Relaxed structures: AlAs0.125Sb0.875/In0.125Al0.875Sb on Al0.75Ga0.25Sb(001)

Each layer is strained to the substrate's lattice, and an alloy is one quasirandom cell.

Bulk In0.125Al0.875Sb, strained in its (001) plane (In0.125Al0.875Sb), relaxed in r2SCAN+rVV10:
{"group": "C2", "cell": {"a": 12.302, "b": 12.302, "c": 12.529, "beta": 90.0}, "sites": [["Al", "4c", 0.1235, 0.3748, 0.8734], ["Al", "4c", 0.1235, 0.3752, 0.3766], ["Al", "4c", 0.1246, 0.6233, 0.6232], ["Al", "4c", 0.1247, 0.1267, 0.1266], ["Al", "4c", 0.1252, 0.1266, 0.6235], ["Al", "4c", 0.1254, 0.6233, 0.1267], ["Al", "4c", 0.1266, 0.8747, 0.3766], ["In", "4c", 0.1267, 0.8755, 0.8734], ["Sb", "2a", 0, 0.2501, 0], ["Sb", "2a", 0, 0.7404, 0], ["Sb", "2b", 0, 0.2512, 0.5], ["Sb", "2b", 0, 0.75, 0.5], ["Sb", "4c", 0.0007, 0.4993, 0.2515], ["Sb", "4c", 0.0047, 0.0048, 0.2559], ["Sb", "4c", 0.2448, 0.2456, 0.2575], ["Sb", "4c", 0.2453, 0.5049, 0.9939], ["Sb", "4c", 0.2495, 0.4994, 0.4985], ["Sb", "4c", 0.2499, 0.25, 0.75]]}

A superlattice of the two layers (44 Al, 4 As, 4 In and 44 Sb atoms), relaxed in r2SCAN:
96
Lattice="8.6988 0 0 0 8.6988 0 0 0 36.9535" pbc="T T T"
Al 0.026 4.34 0.774
Al 4.327 4.368 0.768
Al 4.225 8.683 0.83
Al 0.133 0.011 0.864
As 2.2 0.01 2.314
Sb 6.509 0.022 2.256
Sb 6.513 4.323 2.277
Sb 2.188 4.351 2.327
Al 2.184 6.637 3.721
Al 2.274 2.076 3.779
Al 6.413 2.161 3.849
Al 6.522 6.531 3.759
Sb 0.01 2.156 5.248
As 4.329 2.153 5.256
Sb 0.012 6.542 5.265
Sb 4.343 6.537 5.275
Al 4.352 0.106 6.713
Al 4.337 4.236 6.693
Al 8.695 0.008 6.801
Al 0.011 4.341 6.776
Sb 2.193 0.015 8.287
Sb 6.504 0.018 8.292
Sb 2.195 4.331 8.289
Sb 6.505 4.331 8.296
Al 2.172 2.171 9.837
Al 2.188 6.526 9.815
Al 6.512 6.543 9.838
Al 6.529 2.156 9.861
Sb 4.337 2.144 11.373
Sb 0.016 2.154 11.391
Sb 0.016 6.546 11.394
Sb 4.335 6.557 11.377
Al 4.348 4.347 12.842
Al 0.001 4.333 12.908
Al 0.107 0.021 12.996
Al 4.251 0.006 12.97
As 2.199 0.033 14.418
Sb 6.509 0.02 14.433
Sb 2.212 4.328 14.397
Sb 6.486 4.324 14.411
Al 2.2 6.627 15.778
Al 2.285 2.088 15.902
Al 6.5 6.515 15.915
Al 6.393 2.176 16.004
Sb 0.019 2.233 17.345
Sb 0.048 6.462 17.323
As 4.311 2.152 17.422
Sb 4.3 6.543 17.41
Al 4.3 4.249 18.842
Al 4.321 0.098 18.879
Al 0.052 4.354 18.931
In 0.021 8.69 18.987
Sb 6.502 4.412 20.367
Sb 2.201 4.326 20.512
Sb 6.405 8.637 20.503
Sb 2.288 0.022 20.597
Al 6.482 6.491 22.047
Al 2.19 2.192 22.12
In 6.513 2.211 22.091
Al 2.214 6.506 22.075
Sb 8.691 6.519 23.588
Sb 0.077 2.178 23.719
Sb 4.274 2.186 23.747
Sb 4.355 6.507 23.661
Al 0.01 4.378 25.21
Al 4.34 4.367 25.235
Al 0.008 8.669 25.207
Al 4.342 8.678 25.23
Sb 2.179 4.364 26.768
Sb 6.521 4.354 26.75
Sb 2.17 8.685 26.785
Sb 6.529 8.694 26.767
Al 2.187 2.189 28.317
Al 6.511 2.186 28.31
Al 2.188 6.511 28.321
Al 6.509 6.513 28.313
Sb 8.695 2.263 29.829
Sb 0.004 6.438 29.812
Sb 4.353 2.179 29.902
Sb 4.344 6.52 29.884
In 0.019 8.69 31.444
Al 4.334 8.685 31.441
Al 0.002 4.363 31.458
Al 4.35 4.364 31.461
Sb 2.174 4.356 33.021
Sb 6.529 4.435 33.009
Sb 6.441 8.609 33.032
Sb 2.26 8.696 33.099
Al 2.192 2.195 34.592
In 6.511 2.164 34.649
Al 2.177 6.507 34.613
Al 6.523 6.533 34.663
Sb 0.113 2.152 36.232
Sb 0.026 6.548 36.209
Sb 4.325 6.533 36.187
Sb 4.239 2.169 36.26
